Relaxed point defects in La15Pt44B16 (I4/mmm)

Each is one defect in a periodic cell, named by the atoms that it adds and removes. Nearby atoms may have rearranged, and its site needn't be the most stable one. Unless it was free, the lattice is the bulk crystal's, which may come from another functional.

One interstitial C atom (B64CLa60Pt176), relaxed in r2SCAN with the lattice free:
301
Lattice="-8.0695 8.0695 0 -16.1403 8.0681 0 -2.0175 2.0175 77.1918" pbc="T T T"
C -8.06 4.042 -0.001
La -10.051 6.033 -0.001
La -6.07 6.032 -0.001
La -18.119 10.122 -0.001
La -14.139 10.122 -0.001
B -16.13 12.112 1.468
B -12.095 8.077 1.582
B -20.165 12.111 1.789
B -24.2 16.146 1.789
Pt -14.094 8.077 2.442
Pt -10.095 8.078 2.442
Pt -12.094 10.077 2.442
Pt -20.165 14.147 2.442
Pt -6.052 4.042 2.512
Pt -8.06 6.051 2.512
Pt -16.13 10.103 2.512
Pt -18.138 12.112 2.512
Pt -12.095 8.077 4.549
Pt -20.165 12.111 4.564
Pt -16.129 12.112 4.556
Pt -24.199 16.146 4.564
La -10.084 6.066 5.162
La -18.155 10.086 5.161
La -14.105 10.087 5.162
La -22.175 14.135 5.161
B -12.095 8.077 6.694
B -20.165 12.111 6.695
B -16.129 12.112 6.688
B -24.199 16.146 6.695
Pt -6.044 4.042 7.648
Pt -8.059 6.057 7.648
Pt -16.13 10.096 7.648
Pt -18.145 12.111 7.648
Pt -14.113 8.076 7.654
Pt -10.076 8.077 7.654
Pt -12.094 10.095 7.654
Pt -20.165 14.128 7.654
Pt -12.094 8.077 9.724
Pt -20.165 12.111 9.719
Pt -16.129 12.111 9.723
Pt -24.199 16.145 9.719
La -10.077 6.059 10.295
La -18.147 10.093 10.296
La -14.112 10.094 10.295
La -22.182 14.128 10.296
B -12.094 8.077 11.847
B -20.165 12.111 11.845
B -16.129 12.111 11.848
B -24.199 16.145 11.845
Pt -6.041 4.042 12.796
Pt -8.059 6.06 12.796
Pt -14.112 8.076 12.796
Pt -10.076 8.077 12.796
Pt -16.129 10.093 12.796
Pt -12.094 10.095 12.796
Pt -18.147 12.111 12.796
Pt -20.164 14.128 12.796
Pt -12.094 8.077 14.866
Pt -20.164 12.111 14.867
Pt -16.129 12.111 14.865
Pt -24.199 16.145 14.867
La -10.077 6.06 15.446
La -18.147 10.093 15.447
La -14.111 10.093 15.446
La -22.182 14.128 15.447
B -12.094 8.076 16.993
B -20.164 12.11 16.994
B -16.129 12.111 16.992
B -24.199 16.145 16.994
Pt -6.042 4.042 17.942
Pt -8.059 6.059 17.942
Pt -14.112 8.076 17.943
Pt -10.076 8.077 17.943
Pt -16.129 10.094 17.942
Pt -12.094 10.094 17.943
Pt -18.146 12.111 17.942
Pt -20.164 14.128 17.943
Pt -12.094 8.076 20.014
Pt -20.164 12.111 20.014
Pt -16.129 12.111 20.014
Pt -24.199 16.145 20.014
La -10.077 6.059 20.59
La -18.147 10.093 20.59
La -14.111 10.094 20.59
La -22.182 14.128 20.59
B -12.094 8.077 22.139
B -20.164 12.111 22.139
B -16.129 12.111 22.139
B -24.199 16.145 22.139
Pt -6.042 4.042 23.087
Pt -8.059 6.059 23.088
Pt -14.112 8.076 23.087
Pt -10.077 8.077 23.087
Pt -16.129 10.094 23.087
Pt -12.094 10.094 23.087
Pt -18.147 12.111 23.088
Pt -20.164 14.128 23.087
Pt -12.094 8.077 25.156
Pt -20.164 12.111 25.156
Pt -16.129 12.111 25.156
Pt -24.199 16.145 25.156
La -10.077 6.059 25.736
La -18.147 10.093 25.735
La -14.111 10.094 25.736
La -22.182 14.128 25.735
B -12.094 8.077 27.282
B -20.164 12.111 27.282
B -16.129 12.111 27.282
B -24.199 16.145 27.282
Pt -6.042 4.042 28.236
Pt -8.059 6.06 28.236
Pt -14.112 8.076 28.236
Pt -10.077 8.077 28.236
Pt -16.129 10.094 28.236
Pt -12.094 10.094 28.236
Pt -18.147 12.111 28.236
Pt -20.164 14.128 28.236
Pt -12.094 8.077 30.309
Pt -20.165 12.111 30.309
Pt -16.129 12.111 30.309
Pt -24.199 16.145 30.309
La -10.077 6.059 30.874
La -18.147 10.094 30.874
La -14.112 10.094 30.874
La -22.182 14.128 30.874
B -12.095 8.077 32.43
B -20.165 12.111 32.43
B -16.129 12.112 32.43
B -24.199 16.146 32.43
Pt -6.042 4.042 33.382
Pt -8.06 6.06 33.382
Pt -14.112 8.077 33.382
Pt -10.077 8.077 33.382
Pt -16.13 10.094 33.382
Pt -12.094 10.095 33.382
Pt -18.147 12.111 33.382
Pt -20.164 14.129 33.382
Pt -12.095 8.077 35.465
Pt -20.165 12.111 35.465
Pt -16.13 12.112 35.465
Pt -24.2 16.146 35.465
La -10.077 6.06 35.955
La -18.147 10.094 35.955
La -14.112 10.094 35.955
La -22.182 14.128 35.955
B -12.095 8.077 37.572
B -20.165 12.111 37.572
B -16.13 12.112 37.572
B -24.2 16.146 37.572
Pt -6.043 4.043 38.595
Pt -8.06 6.06 38.595
Pt -14.113 8.077 38.595
Pt -10.077 8.078 38.595
Pt -16.13 10.094 38.595
Pt -12.095 10.095 38.595
Pt -18.147 12.112 38.595
Pt -20.165 14.129 38.595
B -10.078 6.06 39.618
B -18.148 10.094 39.618
B -14.112 10.095 39.618
B -22.182 14.129 39.618
La -12.095 8.078 41.235
La -20.165 12.112 41.235
La -16.13 12.112 41.236
La -24.2 16.146 41.235
Pt -10.078 6.06 41.725
Pt -18.148 10.094 41.725
Pt -14.113 10.095 41.725
Pt -22.183 14.129 41.725
Pt -6.043 4.043 43.808
Pt -8.06 6.061 43.808
Pt -14.113 8.077 43.808
Pt -10.078 8.078 43.808
Pt -16.13 10.095 43.808
Pt -12.095 10.095 43.808
Pt -18.148 12.112 43.808
Pt -20.165 14.129 43.808
B -10.078 6.06 44.76
B -18.148 10.094 44.76
B -14.113 10.095 44.76
B -22.183 14.129 44.76
La -12.096 8.078 46.316
La -20.166 12.112 46.316
La -16.13 12.112 46.316
La -24.2 16.146 46.316
Pt -10.078 6.06 46.881
Pt -18.148 10.095 46.881
Pt -14.113 10.095 46.881
Pt -22.183 14.129 46.881
Pt -6.043 4.044 48.955
Pt -8.061 6.061 48.955
Pt -14.113 8.078 48.955
Pt -10.078 8.078 48.955
Pt -16.131 10.095 48.955
Pt -12.095 10.096 48.955
Pt -18.148 12.112 48.955
Pt -20.166 14.13 48.955
B -10.078 6.061 49.908
B -18.148 10.095 49.908
B -14.113 10.095 49.908
B -22.183 14.129 49.908
La -12.096 8.078 51.455
La -20.166 12.112 51.455
La -16.13 12.112 51.455
La -24.201 16.147 51.455
Pt -10.078 6.061 52.034
Pt -18.148 10.095 52.035
Pt -14.113 10.095 52.034
Pt -22.183 14.129 52.035
Pt -6.043 4.044 54.103
Pt -8.061 6.061 54.103
Pt -14.113 8.078 54.103
Pt -10.078 8.078 54.103
Pt -16.131 10.095 54.103
Pt -12.095 10.096 54.103
Pt -18.148 12.112 54.103
Pt -20.165 14.13 54.103
B -10.078 6.061 55.051
B -18.148 10.095 55.051
B -14.113 10.095 55.051
B -22.183 14.129 55.051
La -12.096 8.078 56.6
La -20.166 12.112 56.6
La -16.13 12.112 56.6
La -24.201 16.147 56.6
Pt -10.078 6.061 57.176
Pt -18.149 10.095 57.176
Pt -14.113 10.095 57.177
Pt -22.183 14.129 57.176
Pt -6.044 4.044 59.247
Pt -8.061 6.061 59.248
Pt -14.113 8.078 59.247
Pt -10.078 8.078 59.248
Pt -16.131 10.095 59.247
Pt -12.095 10.096 59.247
Pt -18.148 12.113 59.248
Pt -20.165 14.13 59.248
B -10.078 6.061 60.198
B -18.149 10.095 60.197
B -14.113 10.095 60.197
B -22.183 14.129 60.197
La -12.096 8.079 61.744
La -20.166 12.112 61.743
La -16.13 12.112 61.744
La -24.2 16.147 61.743
Pt -10.078 6.061 62.325
Pt -18.148 10.095 62.324
Pt -14.113 10.095 62.324
Pt -22.183 14.129 62.324
Pt -6.043 4.044 64.394
Pt -8.06 6.061 64.394
Pt -14.114 8.077 64.394
Pt -10.078 8.079 64.394
Pt -16.131 10.095 64.394
Pt -12.095 10.096 64.394
Pt -18.148 12.112 64.394
Pt -20.166 14.13 64.394
B -10.078 6.061 65.342
B -18.148 10.095 65.345
B -14.113 10.095 65.343
B -22.183 14.129 65.345
La -12.096 8.078 66.895
La -20.166 12.112 66.894
La -16.13 12.113 66.895
La -24.2 16.147 66.894
Pt -10.078 6.061 67.467
Pt -18.148 10.095 67.471
Pt -14.113 10.095 67.467
Pt -22.183 14.129 67.471
Pt -6.043 4.044 69.536
Pt -8.063 6.061 69.542
Pt -14.113 8.077 69.536
Pt -10.078 8.076 69.542
Pt -16.131 10.094 69.536
Pt -12.094 10.096 69.536
Pt -18.148 12.115 69.542
Pt -20.163 14.13 69.542
B -10.078 6.06 70.502
B -18.148 10.094 70.495
B -14.113 10.095 70.497
B -22.183 14.129 70.495
La -12.102 8.085 72.028
La -20.173 12.105 72.029
La -16.123 12.105 72.028
La -24.193 16.154 72.029
Pt -10.078 6.06 72.634
Pt -18.148 10.094 72.626
Pt -14.113 10.095 72.641
Pt -22.183 14.129 72.626
Pt -6.043 4.025 74.748
Pt -8.069 6.06 74.678
Pt -14.113 8.095 74.748
Pt -10.078 8.068 74.678
Pt -16.112 10.094 74.748
Pt -12.113 10.095 74.748
Pt -18.147 12.121 74.678
Pt -20.156 14.13 74.678
B -18.148 10.094 75.401
B -22.183 14.129 75.401
B -14.113 10.095 75.608
B -10.078 6.06 75.722
